Relaxed structures from a DFT study of Ru at the Σ3 (112)[1-10] symmetric tilt grain boundary in fcc Cu

They can include metastable forms and reference structures, such as a clean host or a free molecule. Learned potentials proposed many of the starting structures, and made any amorphous part.

A slab (Cu231Ru), relaxed in r2SCAN with the first 20 atoms held:
232
Lattice="5.0567 6.1932 0 -5.0567 6.1932 0 0 0 54.39" pbc="T T F"
Cu -2.526 3.67 26.237
Cu 0.003 3.67 26.237
Cu 2.531 3.67 26.237
Cu 0.003 9.863 26.237
Cu -3.79 5.796 26.675
Cu -1.262 5.796 26.675
Cu 1.267 5.796 26.675
Cu 3.795 5.796 26.675
Cu -1.262 1.969 27.656
Cu 1.267 1.969 27.656
Cu -1.262 8.162 27.656
Cu 1.267 8.162 27.656
Cu 0.003 0.103 28.703
Cu -1.262 4.193 28.675
Cu 1.267 4.193 28.675
Cu -2.526 6.297 28.703
Cu 0.003 6.297 28.703
Cu 2.531 6.297 28.703
Cu -1.262 10.386 28.675
Cu 1.267 10.386 28.675
Cu -1.277 3.774 6.472
Cu 1.251 3.774 6.472
Cu -1.277 9.967 6.472
Cu 1.252 9.967 6.472
Cu -2.541 5.801 7.1
Cu -0.013 5.801 7.1
Cu 2.515 5.801 7.1
Cu -0.013 11.994 7.1
Cu -1.278 1.651 7.755
Cu 1.251 1.651 7.755
Cu -1.278 7.844 7.755
Cu 1.251 7.844 7.755
Cu -2.542 3.703 8.555
Cu -0.013 3.703 8.555
Cu 2.515 3.703 8.555
Cu -0.013 9.896 8.555
Cu -3.806 5.803 9.267
Cu -1.277 5.803 9.267
Cu 1.251 5.803 9.267
Cu 3.779 5.803 9.267
Cu -0.012 1.666 9.986
Cu -2.541 7.859 9.986
Cu -0.012 7.859 9.986
Cu 2.516 7.86 9.986
Cu -1.275 3.735 10.725
Cu 1.253 3.736 10.725
Cu -1.275 9.929 10.725
Cu 1.253 9.929 10.725
Cu -2.538 5.8 11.454
Cu -0.01 5.8 11.454
Cu 2.518 5.8 11.454
Cu -0.01 11.993 11.454
Cu -1.274 1.669 12.179
Cu 1.255 1.669 12.179
Cu -1.274 7.862 12.179
Cu 1.255 7.863 12.179
Cu -2.538 3.733 12.913
Cu -0.009 3.733 12.913
Cu 2.519 3.733 12.913
Cu -0.01 9.926 12.913
Cu -3.801 5.797 13.645
Cu -1.273 5.797 13.646
Cu 1.255 5.798 13.645
Cu 3.784 5.797 13.645
Cu -0.007 1.667 14.372
Cu -2.536 7.86 14.372
Cu -0.008 7.86 14.372
Cu 2.521 7.86 14.372
Cu -1.271 3.73 15.103
Cu 1.258 3.73 15.103
Cu -1.271 9.923 15.102
Cu 1.258 9.923 15.103
Cu -2.534 5.793 15.834
Cu -0.006 5.793 15.834
Cu 2.523 5.793 15.834
Cu -0.006 11.986 15.834
Cu -1.27 1.663 16.56
Cu 1.259 1.663 16.561
Cu -1.27 7.857 16.561
Cu 1.259 7.857 16.561
Cu -2.533 3.726 17.297
Cu -0.005 3.726 17.297
Cu 2.523 3.726 17.297
Cu -0.005 9.919 17.297
Cu -3.796 5.788 18.023
Cu -1.268 5.788 18.023
Cu 1.26 5.788 18.023
Cu 3.789 5.788 18.023
Cu -0.003 1.659 18.746
Cu -2.531 7.853 18.746
Cu -0.003 7.853 18.746
Cu 2.526 7.853 18.746
Cu -1.266 3.722 19.495
Cu 1.262 3.722 19.495
Cu -1.266 9.915 19.495
Cu 1.262 9.915 19.495
Cu -2.53 5.783 20.21
Cu -0.002 5.783 20.211
Cu 2.527 5.783 20.211
Cu -0.002 11.976 20.211
Cu -1.265 1.656 20.929
Cu 1.263 1.656 20.929
Cu -1.265 7.849 20.929
Cu 1.263 7.849 20.929
Cu -2.529 3.717 21.702
Cu 0 3.717 21.702
Cu 2.528 3.717 21.702
Cu 0 9.91 21.702
Cu -3.792 5.774 22.392
Cu -1.264 5.774 22.392
Cu 1.265 5.774 22.392
Cu 3.793 5.774 22.392
Cu 0.001 1.652 23.105
Cu -2.527 7.845 23.104
Cu 0.002 7.845 23.104
Cu 2.53 7.846 23.105
Cu -1.262 3.711 23.931
Cu 1.266 3.711 23.931
Cu -1.262 9.904 23.931
Cu 1.266 9.905 23.931
Cu -2.526 5.763 24.555
Cu 0.002 5.763 24.555
Cu 2.531 5.763 24.555
Cu 0.003 11.956 24.556
Cu -1.26 1.648 25.266
Cu 1.268 1.648 25.266
Cu -1.26 7.841 25.266
Cu 1.268 7.841 25.266
Cu 0.004 2.363 29.819
Cu -2.524 8.556 29.82
Cu 0.003 8.556 29.819
Cu 2.532 8.556 29.82
Cu -3.789 6.605 30.742
Cu -1.26 6.605 30.743
Cu 1.269 6.605 30.742
Cu 3.797 6.604 30.741
Cu -2.523 4.521 31.043
Cu 0.005 4.521 31.042
Cu 2.534 4.52 31.043
Cu 0.005 10.714 31.043
Cu -1.259 2.55 32.007
Cu 1.269 2.55 32.006
Cu -1.259 8.743 32.007
Cu 1.269 8.744 32.006
Cu 0.003 0.493 32.82
Cu -2.525 6.687 32.82
Cu 0.005 6.687 32.82
Cu 2.533 6.686 32.82
Cu -1.261 4.623 33.361
Cu 1.267 4.624 33.359
Cu -1.261 10.817 33.361
Cu 1.267 10.817 33.359
Cu 0.004 2.586 34.194
Cu -2.526 8.779 34.195
Cu 0.003 8.778 34.195
Cu 2.53 8.779 34.194
Cu -1.262 6.706 34.949
Cu -3.791 6.708 34.953
Cu 1.267 6.708 34.953
Cu 3.794 6.707 34.952
Cu -2.529 4.646 35.605
Cu 0.001 4.646 35.605
Cu 2.528 4.647 35.605
Cu 0.001 10.84 35.605
Cu -1.264 2.59 36.378
Cu 1.265 2.592 36.382
Cu -1.264 8.784 36.38
Cu 1.263 8.786 36.382
Cu -0.002 0.523 37.119
Cu -2.53 6.717 37.117
Cu -0.001 6.716 37.117
Cu 2.528 6.716 37.119
Cu -3.796 4.656 37.821
Cu -1.266 4.656 37.814
Cu 1.263 4.656 37.821
Cu 3.79 4.655 37.817
Cu -0.004 2.595 38.564
Cu -2.53 8.788 38.568
Cu -0.003 8.788 38.568
Cu 2.528 8.788 38.564
Cu -3.798 6.724 39.301
Cu -1.268 6.724 39.298
Cu 1.263 6.724 39.3
Cu 3.789 6.72 39.303
Cu -2.532 4.661 40.014
Cu -0.006 4.661 40.014
Cu 2.524 4.66 40.023
Cu -0.005 10.853 40.023
Cu -1.269 2.593 40.75
Cu 1.256 2.6 40.752
Cu -1.27 8.794 40.756
Cu 1.262 8.793 40.753
Cu -0.005 0.534 41.493
Cu -2.535 6.726 41.483
Cu -0.006 6.727 41.483
Cu 2.521 6.727 41.493
Cu -3.795 4.668 42.214
Cu -1.271 4.658 42.208
Cu 1.253 4.668 42.214
Cu 3.786 4.67 42.22
Cu -0.011 2.601 42.942
Cu -2.542 8.797 42.935
Cu 0.001 8.798 42.934
Cu 2.525 8.795 42.942
Cu -3.797 6.734 43.679
Cu -1.272 6.71 43.662
Cu 1.253 6.735 43.678
Cu 3.785 6.733 43.684
Cu -2.532 4.651 44.41
Cu -0.012 4.651 44.41
Cu 2.506 4.682 44.411
Cu 0.006 10.875 44.411
Cu -1.271 2.592 45.139
Cu 1.233 2.592 45.139
Cu 1.282 8.785 45.138
Ru -1.271 8.798 45.165
Cu -0.007 0.498 45.864
Cu -2.548 6.66 45.861
Cu 0.007 6.661 45.861
Cu 2.523 6.691 45.864
Cu 1.255 4.622 46.647
Cu 1.261 10.815 46.646
Cu -1.27 4.619 46.654
Cu 3.787 4.657 46.674
Cu -0.008 2.584 47.324
Cu -2.554 8.767 47.346
Cu 0.015 8.768 47.346
Cu 2.525 8.777 47.324
Cu -3.81 6.737 47.949
Cu -1.27 6.727 47.939
Cu 1.27 6.737 47.949
Cu 3.787 6.767 47.961
